Relaxed structures from a DFT study of the reaction O-H* + W(NtBu)2(NMe2)2 → O-W(NtBu)2(NMe2)* + HNMe2 (first ligand exchange) on α-cristobalite SiO2(101) with 4.9 single silanols per nm²

They can include metastable forms and reference structures, such as a clean host or a free molecule. Learned potentials proposed many of the starting structures, and made any amorphous part.

A slab (C10H39N3O64Si32W), relaxed in r2SCAN+rVV10 with the first 40 atoms held:
149
Lattice="12.8567 0 0 -2.0524 12.6918 0 0 0 30" pbc="T T F"
H 7.08 2.814 6
H 3.353 5.987 6
H -0.375 9.16 6
H 8.755 12.333 6
H 1.73 0.184 6.474
H 10.859 3.357 6.474
H 7.132 6.53 6.474
H 3.405 9.703 6.474
O 5.86 1.102 7.332
O 2.133 4.275 7.332
O 11.262 7.448 7.332
O 7.535 10.621 7.332
Si 6.589 2.542 7.355
Si 2.862 5.715 7.355
Si -0.866 8.888 7.355
Si 8.264 12.061 7.355
Si 2.254 0.295 7.843
O 9.267 0.518 7.774
Si 11.383 3.467 7.843
O 5.539 3.691 7.774
Si 7.656 6.64 7.843
O 1.812 6.864 7.774
Si 3.929 9.813 7.843
O 10.941 10.037 7.774
O 0 2.816 7.898
O 9.129 5.989 7.898
O 5.402 9.162 7.898
O 1.675 12.335 7.898
Si 5.232 0.017 8.345
O 2.383 1.84 8.29
Si 1.505 3.19 8.345
O 11.512 5.013 8.29
Si 10.634 6.363 8.345
O 7.785 8.186 8.29
Si 6.907 9.536 8.345
O 4.058 11.358 8.29
O 7.806 2.577 8.414
O 4.078 5.75 8.414
O 0.351 8.923 8.414
O 9.481 12.096 8.414
Si 10.774 11.237 8.848
Si 9.108 1.72 8.854
O 10.407 2.678 8.863
Si 5.378 4.892 8.855
O 6.681 5.846 8.864
Si 1.65 8.065 8.853
O 2.954 9.019 8.864
O -0.775 12.187 8.866
O 5.242 0.657 9.832
O 1.524 3.837 9.818
O 10.669 7 9.825
O 6.938 10.17 9.825
O 10.52 10.66 10.334
O 8.945 1.15 10.357
O 5.189 4.325 10.359
O 1.458 7.494 10.353
O 0.123 2.121 11.232
O 9.22 5.312 11.221
O 5.506 8.48 11.234
O 1.769 11.649 11.2
Si 4.605 0.377 11.291
Si 0.876 3.557 11.261
Si 10.001 6.731 11.262
Si 6.281 9.905 11.269
O -0.166 4.741 11.615
O 8.974 7.926 11.605
O 5.256 11.099 11.613
O 3.59 1.569 11.695
Si 11.055 10.826 11.85
Si 9.42 1.35 11.895
Si 5.669 4.515 11.895
Si 1.932 7.687 11.89
O -0.333 10.175 11.966
O 7.147 3.911 12.127
O 3.41 7.085 12.124
O 10.896 0.75 12.155
O 9.527 2.915 12.288
O 5.781 6.077 12.296
O 2.038 9.246 12.301
Si 1.184 10.618 12.307
O -1.658 12.38 12.265
O 5.777 0.358 12.404
Si 12.455 1.089 12.377
O 2.047 3.598 12.367
Si 8.691 4.29 12.37
O 11.156 6.742 12.396
Si 4.955 7.46 12.372
O 7.447 9.92 12.39
Si -0.379 5.878 12.749
O 8.363 0.565 12.827
Si 3.348 2.734 12.801
O 4.635 3.719 12.85
O 0.891 6.875 12.828
Si 8.758 9.05 12.752
O 10.039 10.038 12.838
Si 5.067 12.223 12.77
O 1.288 11.359 13.724
O -0.137 1.77 13.836
O 8.905 5.005 13.824
O 5.138 8.171 13.831
H 0.793 1.788 14.119
O 2.923 2.15 14.245
H 9.807 4.958 14.17
O -0.717 5.174 14.18
H 6.043 8.22 14.167
O 8.433 8.324 14.175
H 4.685 10.593 14.244
O 4.943 11.522 14.226
H -0.34 4.301 14.335
H 8.697 7.4 14.259
H 3.484 1.547 14.805
H 6.641 1.311 15.077
H 2.815 7.994 15.093
H 5.519 2.681 15.177
W 1.35 11.611 15.615
C 6.122 1.983 15.76
H 1.219 7.734 15.821
H 10.614 10.794 15.8
N 4.24 0.449 16.001
C 2.286 7.831 16.032
H -0.825 9.759 16.003
H 0.016 0.523 16.229
H 6.87 2.558 16.308
H 4.583 9.321 16.333
N -0.465 11.823 16.252
N 2.049 10.199 16.373
C -1.325 10.652 16.38
H 2.64 6.894 16.468
H 1.608 1.192 16.642
C 5.256 1.182 16.738
C 0.952 0.334 16.766
H 4.585 12.221 16.856
C 2.544 8.999 16.992
H 3.883 2.822 17.117
C 4.045 9.131 17.262
H -1.599 10.482 17.429
C 6.13 0.216 17.534
C 4.522 2.141 17.683
H 4.43 8.207 17.699
H 0.715 0.217 17.831
H 4.242 9.952 17.951
H 6.881 0.767 18.105
H 0.719 8.687 18.121
H 3.467 12.326 18.227
H 5.241 2.735 18.251
C 1.789 8.784 18.308
H 3.899 1.582 18.385
H 2.14 7.874 18.8
H 1.949 9.628 18.98

A slab (C10H39N3O64Si32W), relaxed in r2SCAN+rVV10 with the first 40 atoms held:
149
Lattice="12.8567 0 0 -2.0524 12.6918 0 0 0 30" pbc="T T F"
H 7.08 2.814 6
H 3.353 5.987 6
H -0.375 9.16 6
H 8.755 12.333 6
H 1.73 0.184 6.474
H 10.859 3.357 6.474
H 7.132 6.53 6.474
H 3.405 9.703 6.474
O 5.86 1.102 7.332
O 2.133 4.275 7.332
O 11.262 7.448 7.332
O 7.535 10.621 7.332
Si 6.589 2.542 7.355
Si 2.862 5.715 7.355
Si -0.866 8.888 7.355
Si 8.264 12.061 7.355
Si 2.254 0.295 7.843
O 9.267 0.518 7.774
Si 11.383 3.467 7.843
O 5.539 3.691 7.774
Si 7.656 6.64 7.843
O 1.812 6.864 7.774
Si 3.929 9.813 7.843
O 10.941 10.037 7.774
O 0 2.816 7.898
O 9.129 5.989 7.898
O 5.402 9.162 7.898
O 1.675 12.335 7.898
Si 5.232 0.017 8.345
O 2.383 1.84 8.29
Si 1.505 3.19 8.345
O 11.512 5.013 8.29
Si 10.634 6.363 8.345
O 7.785 8.186 8.29
Si 6.907 9.536 8.345
O 4.058 11.358 8.29
O 7.806 2.577 8.414
O 4.078 5.75 8.414
O 0.351 8.923 8.414
O 9.481 12.096 8.414
Si 5.373 4.891 8.85
Si 10.775 11.238 8.849
Si 9.107 1.721 8.854
O 10.408 2.678 8.864
O 6.681 5.84 8.866
Si 1.652 8.065 8.851
O 2.954 9.021 8.863
O -0.774 12.187 8.866
O 5.256 0.661 9.829
O 1.524 3.841 9.815
O 10.679 6.968 9.84
O 6.945 10.167 9.828
O 5.132 4.312 10.338
O 1.475 7.49 10.348
O 10.53 10.666 10.339
O 8.943 1.164 10.364
O 0.147 2.11 11.227
O 5.575 8.432 11.239
O 1.796 11.63 11.174
Si 4.626 0.358 11.287
Si 0.895 3.55 11.266
O 9.239 5.308 11.285
Si 10.051 6.71 11.3
Si 6.313 9.874 11.278
O -0.148 4.723 11.644
O 9.033 7.916 11.636
O 5.265 11.044 11.639
O 3.602 1.534 11.707
Si 9.425 1.336 11.901
Si 5.665 4.463 11.856
Si 1.972 7.681 11.878
Si 11.081 10.828 11.851
O 7.138 3.814 11.975
O -0.307 10.173 11.954
O 10.909 0.747 12.133
O 3.451 7.072 12.096
O 5.811 6.016 12.282
O 2.079 9.242 12.284
Si 1.214 10.605 12.287
O -1.638 12.381 12.274
O 5.8 0.326 12.398
Si 12.467 1.087 12.37
O 9.506 2.889 12.355
O 2.08 3.58 12.355
Si 8.644 4.253 12.352
O 11.207 6.708 12.428
Si 5 7.411 12.364
O 7.487 9.908 12.39
O 8.386 0.52 12.828
Si 3.364 2.706 12.805
Si -0.313 5.861 12.791
O 0.935 6.888 12.823
Si 8.801 9.048 12.768
Si 5.084 12.188 12.776
O 4.666 3.673 12.851
O 10.075 10.043 12.851
O 1.326 11.354 13.701
O -0.158 1.779 13.83
O 8.737 5.013 13.797
O 5.18 8.1 13.832
H 0.767 1.83 14.123
H 6.089 8.182 14.154
O 8.472 8.336 14.197
O 4.966 11.518 14.248
O 2.933 2.134 14.252
H -0.516 4.221 14.281
O -0.456 5.181 14.254
H 8.804 7.438 14.307
H 4.616 10.621 14.294
H 8.611 4.48 14.584
H 3.485 1.521 14.807
H 6.653 1.277 15.127
H 2.84 7.943 15.069
H 5.527 2.647 15.209
W 1.359 11.575 15.595
C 6.122 1.948 15.801
H 1.237 7.688 15.782
H 10.62 10.721 15.788
N 4.238 0.413 16.007
C 2.301 7.787 16.004
H -0.807 9.697 15.968
H 0.008 0.452 16.2
N -0.462 11.763 16.222
H 4.599 9.263 16.315
N 2.062 10.158 16.339
H 6.858 2.52 16.372
H 2.65 6.851 16.447
C -1.31 10.584 16.356
H 1.593 1.132 16.618
C 0.944 0.267 16.738
C 5.239 1.145 16.764
H 4.574 12.189 16.899
C 2.553 8.957 16.962
H 3.856 2.781 17.123
C 4.052 9.09 17.243
H -1.568 10.408 17.408
C 6.103 0.178 17.571
C 4.489 2.102 17.699
H 4.43 8.171 17.695
H 0.707 0.145 17.803
H 4.245 9.92 17.922
H 0.72 8.647 18.078
H 6.839 0.728 18.161
H 3.428 12.281 18.248
H 5.198 2.697 18.278
C 1.789 8.746 18.273
H 3.859 1.54 18.39
H 2.136 7.838 18.771
H 1.943 9.593 18.944

A slab (C10H39N3O64Si32W), relaxed in r2SCAN+rVV10 with the first 40 atoms held:
149
Lattice="12.8567 0 0 -2.0524 12.6918 0 0 0 30" pbc="T T F"
H 7.08 2.814 6
H 3.353 5.987 6
H -0.375 9.16 6
H 8.755 12.333 6
H 1.73 0.184 6.474
H 10.859 3.357 6.474
H 7.132 6.53 6.474
H 3.405 9.703 6.474
O 5.86 1.102 7.332
O 2.133 4.275 7.332
O 11.262 7.448 7.332
O 7.535 10.621 7.332
Si 6.589 2.542 7.355
Si 2.862 5.715 7.355
Si -0.866 8.888 7.355
Si 8.264 12.061 7.355
Si 2.254 0.295 7.843
O 9.267 0.518 7.774
Si 11.383 3.467 7.843
O 5.539 3.691 7.774
Si 7.656 6.64 7.843
O 1.812 6.864 7.774
Si 3.929 9.813 7.843
O 10.941 10.037 7.774
O 0 2.816 7.898
O 9.129 5.989 7.898
O 5.402 9.162 7.898
O 1.675 12.335 7.898
Si 5.232 0.017 8.345
O 2.383 1.84 8.29
Si 1.505 3.19 8.345
O 11.512 5.013 8.29
Si 10.634 6.363 8.345
O 7.785 8.186 8.29
Si 6.907 9.536 8.345
O 4.058 11.358 8.29
O 7.806 2.577 8.414
O 4.078 5.75 8.414
O 0.351 8.923 8.414
O 9.481 12.096 8.414
Si 10.775 11.238 8.847
Si 9.108 1.721 8.851
O 10.408 2.678 8.862
Si 5.378 4.891 8.851
O 6.679 5.848 8.864
Si 1.648 8.064 8.853
O 2.953 9.018 8.865
O -0.774 12.188 8.866
O 5.262 0.654 9.829
O 1.54 3.829 9.824
O 10.674 7.008 9.821
O 6.91 10.156 9.838
O 5.195 4.297 10.343
O 1.441 7.484 10.348
O 10.523 10.664 10.333
O 8.947 1.153 10.354
O 0.128 2.119 11.224
O 9.215 5.33 11.206
O 1.803 11.646 11.221
Si 4.621 0.382 11.283
Si 0.885 3.55 11.265
Si 10.006 6.742 11.258
O 5.489 8.525 11.326
Si 6.289 9.935 11.312
O 3.584 1.572 11.642
O -0.151 4.737 11.618
O 8.986 7.938 11.61
O 5.307 11.156 11.685
Si 11.074 10.828 11.843
Si 9.436 1.372 11.883
Si 5.687 4.509 11.871
Si 1.936 7.665 11.88
O -0.312 10.179 11.938
O 10.903 0.747 12.137
O 7.162 3.9 12.112
O 3.404 7.032 12.08
O 5.793 6.073 12.239
O 9.568 2.941 12.254
O 2.048 9.222 12.29
Si 1.204 10.599 12.305
O -1.639 12.384 12.259
O 5.774 0.416 12.413
Si 12.46 1.084 12.364
O 2.044 3.571 12.393
Si 8.703 4.298 12.351
O 11.164 6.737 12.389
Si 4.935 7.435 12.393
O 7.477 9.929 12.411
O 8.374 0.633 12.839
Si 3.372 2.725 12.76
O 4.65 3.713 12.828
Si -0.375 5.873 12.75
O 0.896 6.869 12.838
Si 8.788 9.056 12.768
O 10.068 10.044 12.838
Si 5.07 12.294 12.818
O 1.297 11.307 13.741
O -0.141 1.767 13.827
O 8.906 5.007 13.811
O 5.032 8.006 13.906
H 0.776 1.728 14.137
O 3.019 2.077 14.214
H 9.809 4.975 14.157
O -0.715 5.163 14.179
H 8.659 7.382 14.239
O 8.519 8.335 14.199
H 5.859 8.411 14.189
H -0.37 4.273 14.313
O 4.895 11.619 14.269
H 3.628 1.431 14.599
H 4.186 11.977 14.853
H 5.491 2.45 15.178
H 10.555 12.031 15.175
H 6.972 1.487 15.323
W 1.57 11.364 15.629
H 10.633 10.388 15.827
C 6.173 1.974 15.885
H 1.622 7.675 15.928
N 2.833 12.587 15.987
H 3.921 8.445 16.075
C 10.519 11.441 16.091
H 0.291 8.808 16.203
N 2.222 9.659 16.253
H 4.263 10.147 16.4
N 0.037 11.655 16.415
H 0.755 1.281 16.486
H 6.622 2.764 16.491
C 1.306 8.551 16.504
C 3.589 9.327 16.63
H 9.537 11.578 16.55
C 5.446 0.972 16.791
H 3.603 2.115 16.911
C -1.231 11.883 17.055
H 5.193 12.516 17.195
C 0.667 0.677 17.389
C 4.343 1.673 17.582
H 1.303 8.284 17.568
H 3.639 9.107 17.704
C 6.457 0.334 17.753
H 12.543 0.862 17.831
H 1.434 0.995 18.095
H -1.177 9.987 18.108
H 3.834 0.957 18.229
H 4.766 2.467 18.2
C -1.279 11.048 18.339
H 6.917 1.101 18.378
H 3.906 12.299 18.397
H 10.627 11.201 18.853
H -0.468 11.337 19.01

A slab (C10H39N3O64Si32W), relaxed in r2SCAN+rVV10 with the first 40 atoms held:
149
Lattice="12.8567 0 0 -2.0524 12.6918 0 0 0 30" pbc="T T F"
H 7.08 2.814 6
H 3.353 5.987 6
H -0.375 9.16 6
H 8.755 12.333 6
H 1.73 0.184 6.474
H 10.859 3.357 6.474
H 7.132 6.53 6.474
H 3.405 9.703 6.474
O 5.86 1.102 7.332
O 2.133 4.275 7.332
O 11.262 7.448 7.332
O 7.535 10.621 7.332
Si 6.589 2.542 7.355
Si 2.862 5.715 7.355
Si -0.866 8.888 7.355
Si 8.264 12.061 7.355
Si 2.254 0.294 7.843
O 9.266 0.518 7.774
Si 11.383 3.467 7.843
O 5.539 3.691 7.774
Si 7.656 6.64 7.843
O 1.812 6.864 7.774
Si 3.929 9.813 7.843
O 10.942 10.037 7.774
O 0 2.816 7.898
O 9.129 5.989 7.898
O 5.402 9.162 7.898
O 1.675 12.335 7.898
Si 5.232 0.017 8.345
O 2.383 1.84 8.29
Si 1.505 3.19 8.345
O 11.512 5.013 8.29
Si 10.634 6.363 8.345
O 7.785 8.186 8.29
Si 6.907 9.536 8.345
O 4.058 11.358 8.29
O 7.806 2.577 8.414
O 4.078 5.75 8.414
O 0.351 8.923 8.414
O 9.48 12.096 8.414
Si 10.775 11.238 8.848
Si 9.108 1.72 8.854
O 10.408 2.678 8.863
Si 5.377 4.891 8.855
O 6.68 5.847 8.864
Si 1.65 8.065 8.853
O 2.954 9.019 8.865
O -0.775 12.188 8.866
O 5.244 0.658 9.831
O 1.524 3.838 9.817
O 10.671 7.002 9.824
O 6.934 10.168 9.827
O 10.523 10.66 10.335
O 8.947 1.151 10.358
O 5.189 4.32 10.356
O 1.456 7.493 10.353
O 0.123 2.123 11.235
O 9.217 5.317 11.218
O 5.503 8.485 11.246
O 1.768 11.649 11.194
Si 4.604 0.377 11.289
Si 0.876 3.56 11.261
Si 10 6.734 11.26
Si 6.28 9.908 11.274
O -0.165 4.745 11.614
O 8.975 7.931 11.602
O 5.259 11.106 11.619
O 3.588 1.568 11.692
Si 9.423 1.357 11.894
Si 5.67 4.512 11.892
Si 1.932 7.685 11.889
Si 11.056 10.827 11.851
O -0.331 10.177 11.972
O 7.148 3.909 12.125
O 3.408 7.078 12.121
O 10.897 0.753 12.158
O 9.533 2.921 12.284
O 5.782 6.075 12.287
O 2.041 9.245 12.296
Si 1.188 10.618 12.304
O -1.656 12.382 12.265
O 5.773 0.355 12.405
Si 12.457 1.092 12.379
O 2.048 3.601 12.365
Si 8.691 4.293 12.366
O 11.154 6.744 12.395
Si 4.952 7.455 12.376
O 7.449 9.923 12.392
Si -0.381 5.881 12.749
O 8.363 0.578 12.828
Si 3.348 2.735 12.797
O 4.637 3.717 12.848
O 0.889 6.879 12.83
Si 8.76 9.051 12.752
O 10.04 10.04 12.84
Si 5.071 12.233 12.773
O 1.306 11.359 13.719
O -0.133 1.77 13.84
O 8.905 5.01 13.821
O 5.123 8.147 13.842
H 0.796 1.79 14.12
O 2.922 2.15 14.242
H 9.807 4.965 14.166
O -0.718 5.174 14.18
H 8.689 7.393 14.249
H 6.029 8.237 14.168
O 8.439 8.322 14.174
O 4.97 11.549 14.238
H -0.345 4.299 14.331
H 4.573 10.674 14.294
H 3.487 1.549 14.798
H 6.657 1.33 15.069
H 5.524 2.692 15.149
H 2.812 7.95 15.135
W 1.378 11.612 15.61
C 6.128 2.004 15.742
H 1.23 7.736 15.908
H 10.641 10.779 15.854
N 4.258 0.456 15.991
H -0.785 9.752 16
C 2.302 7.827 16.091
H 0.036 0.501 16.269
H 6.869 2.591 16.289
H 4.622 9.283 16.285
N -0.432 11.814 16.265
N 2.096 10.209 16.366
C -1.279 10.636 16.404
H 2.656 6.901 16.551
H 1.63 1.183 16.655
C 5.264 1.206 16.725
C 0.983 0.319 16.79
H 4.613 12.263 16.864
C 2.596 9.022 17.006
H 3.875 2.838 17.076
C 4.104 9.147 17.235
C 6.143 0.255 17.534
H -1.52 10.45 17.458
C 4.516 2.17 17.655
H 4.489 8.24 17.706
H 0.765 0.201 17.859
H 4.327 9.998 17.879
H 6.882 0.819 18.108
H 5.227 2.776 18.219
H 0.797 8.768 18.191
H 3.481 12.362 18.226
C 1.873 8.856 18.348
H 3.894 1.614 18.359
H 2.225 7.957 18.858
H 2.061 9.718 18.989

A slab (C10H39N3O64Si32W), relaxed in r2SCAN+rVV10 with the first 40 atoms held:
149
Lattice="12.8567 0 0 -2.0524 12.6918 0 0 0 30" pbc="T T F"
H 7.08 2.814 6
H 3.353 5.987 6
H -0.375 9.16 6
H 8.755 12.333 6
H 1.73 0.184 6.474
H 10.859 3.357 6.474
H 7.132 6.53 6.474
H 3.405 9.703 6.474
O 5.86 1.102 7.332
O 2.133 4.275 7.332
O 11.262 7.448 7.332
O 7.535 10.621 7.332
Si 6.589 2.542 7.355
Si 2.862 5.715 7.355
Si -0.866 8.888 7.355
Si 8.264 12.061 7.355
Si 2.254 0.294 7.843
O 9.266 0.518 7.774
Si 11.383 3.467 7.843
O 5.539 3.691 7.774
Si 7.656 6.64 7.843
O 1.812 6.864 7.774
Si 3.929 9.813 7.843
O 10.942 10.037 7.774
O 0 2.816 7.898
O 9.129 5.989 7.898
O 5.402 9.162 7.898
O 1.675 12.335 7.898
Si 5.232 0.017 8.345
O 2.383 1.84 8.29
Si 1.505 3.19 8.345
O 11.512 5.013 8.29
Si 10.634 6.363 8.345
O 7.785 8.186 8.29
Si 6.907 9.536 8.345
O 4.058 11.358 8.29
O 7.806 2.577 8.414
O 4.078 5.75 8.414
O 0.351 8.923 8.414
O 9.48 12.096 8.414
Si 10.779 11.239 8.848
Si 9.106 1.719 8.853
O 10.408 2.675 8.863
Si 5.376 4.892 8.858
O 6.68 5.845 8.865
Si 1.647 8.068 8.854
O 2.956 9.015 8.865
O -0.774 12.192 8.864
O 5.277 0.643 9.828
O 1.54 3.834 9.822
O 10.645 6.999 9.828
O 6.948 10.14 9.838
O 10.563 10.672 10.342
O 8.926 1.149 10.354
O 5.173 4.331 10.362
O 1.413 7.536 10.362
O 0.08 2.157 11.212
O 1.783 11.643 11.233
Si 4.614 0.371 11.267
Si 0.87 3.57 11.259
O 9.185 5.349 11.257
Si 9.984 6.759 11.277
O 5.47 8.516 11.306
Si 6.293 9.913 11.29
O 3.58 1.573 11.581
O -0.146 4.772 11.605
O 8.98 7.972 11.63
O 5.292 11.148 11.578
Si 9.405 1.367 11.887
Si 5.638 4.512 11.905
Si 1.911 7.7 11.894
Si 11.077 10.878 11.862
O 3.379 7.056 12.044
O -0.314 10.234 12.041
O 10.877 0.756 12.136
O 7.117 3.908 12.127
O -1.64 12.443 12.245
O 9.51 2.933 12.264
O 5.729 6.067 12.333
O 5.769 0.395 12.399
Si 12.428 1.123 12.358
O 2.027 3.558 12.391
Si 8.658 4.301 12.381
O 11.154 6.752 12.393
Si 4.904 7.452 12.396
O 2.04 9.249 12.36
O 7.44 9.916 12.427
Si 1.212 10.642 12.38
Si 3.343 2.681 12.736
Si 5.061 12.247 12.743
O 8.357 0.587 12.841
O 4.606 3.686 12.845
Si -0.386 5.891 12.754
O 0.879 6.894 12.845
Si 8.793 9.096 12.789
O 10.034 10.13 12.837
O -0.196 1.819 13.819
O 1.335 11.44 13.788
O 8.825 4.967 13.858
O 5.087 8.043 13.898
H 5.003 8.994 14.028
H 3.229 0.96 14.142
H 0.715 1.788 14.143
O 3.011 1.904 14.134
O 4.864 11.451 14.128
H 9.731 5.086 14.171
O -0.712 5.158 14.172
H -0.437 4.238 14.258
H 8.258 7.565 14.318
O 8.698 8.418 14.256
H 1.841 11.09 14.567
H 1.201 8.73 14.867
H 2.673 8.004 15.529
C 1.701 8.43 15.788
W 4.304 11.428 15.966
H 6.66 8.34 16.14
H 0.043 10.611 16.078
N 2.713 10.623 16.098
H 8.109 10.406 16.195
H 4.827 2.157 16.329
H 1.092 7.654 16.257
H 4.027 0.592 16.541
N 6.124 0.531 16.652
H 7.289 2.278 16.663
C 1.867 9.622 16.733
C 4.856 1.21 16.877
N 5.549 10.639 16.898
H 8.189 0.787 16.978
C 0.503 10.267 17.006
C 7.249 1.304 17.162
C 6.507 8.437 17.214
C 7.924 10.502 17.266
H 5.541 7.996 17.465
H -0.168 9.541 17.471
H 7.969 11.558 17.541
C 6.556 9.911 17.626
H 7.29 7.879 17.732
H 0.612 11.12 17.679
H 8.716 9.971 17.799
H 4.725 1.428 17.945
H 3.47 8.708 17.858
C 2.5 9.166 18.047
H 7.144 1.475 18.241
H 1.858 8.436 18.545
H 2.647 10.018 18.715
C 6.287 10.061 19.125
H 5.309 9.651 19.381
H 6.307 11.114 19.412
H 7.05 9.53 19.699
